Relaxed structures from a DFT study of C2 adsorbed on Ru(0001)

They can include metastable forms and reference structures, such as a clean host or a free molecule. Learned potentials proposed many of the starting structures, and made any amorphous part.

A slab (C2Ru64), relaxed in rev-vdW-DF2 with the first 32 atoms held:
66
Lattice="10.8425 0 0 -5.4212 9.3898 0 0 0 20" pbc="T T F"
Ru 0 1.565 6
Ru 2.711 1.565 6
Ru 5.421 1.565 6
Ru 8.132 1.565 6
Ru -1.355 3.912 6
Ru 1.355 3.912 6
Ru 4.066 3.912 6
Ru 6.777 3.912 6
Ru -2.711 6.26 6
Ru 0 6.26 6
Ru 2.711 6.26 6
Ru 5.421 6.26 6
Ru -4.066 8.607 6
Ru -1.355 8.607 6
Ru 1.355 8.607 6
Ru 4.066 8.607 6
Ru 1.355 0.783 8.138
Ru 4.066 0.783 8.138
Ru 6.777 0.783 8.138
Ru 9.487 0.783 8.138
Ru 0 3.13 8.138
Ru 2.711 3.13 8.138
Ru 5.421 3.13 8.138
Ru 8.132 3.13 8.138
Ru -1.355 5.477 8.138
Ru 1.355 5.477 8.138
Ru 4.066 5.477 8.138
Ru 6.777 5.477 8.138
Ru -2.711 7.825 8.138
Ru 0 7.825 8.138
Ru 2.711 7.825 8.138
Ru 5.421 7.825 8.138
Ru -1.349 8.611 10.239
Ru -0.002 1.572 10.274
Ru 2.735 1.552 10.286
Ru 5.41 1.556 10.283
Ru 8.149 1.575 10.275
Ru -1.349 3.917 10.266
Ru 1.36 3.903 10.274
Ru 4.073 3.905 10.267
Ru 6.784 3.902 10.272
Ru -2.705 6.255 10.284
Ru 0.008 6.256 10.287
Ru 2.719 6.258 10.267
Ru 5.426 6.258 10.267
Ru -4.073 8.623 10.251
Ru 1.374 8.624 10.253
Ru 4.074 8.601 10.262
Ru 1.318 0.817 12.324
Ru 6.825 0.822 12.322
Ru 9.487 0.767 12.329
Ru 2.729 3.107 12.336
Ru 5.408 3.109 12.339
Ru 0.002 3.155 12.329
Ru 8.142 3.153 12.332
Ru 1.398 5.442 12.336
Ru 6.733 5.436 12.335
Ru 4.069 5.469 12.323
Ru 2.697 7.834 12.324
Ru 5.442 7.831 12.325
Ru -2.877 7.78 12.372
Ru 0.172 7.787 12.371
Ru 4.066 0.784 12.455
Ru -1.351 5.537 12.458
C -1.348 8.531 13.635
C -1.353 7.154 13.705
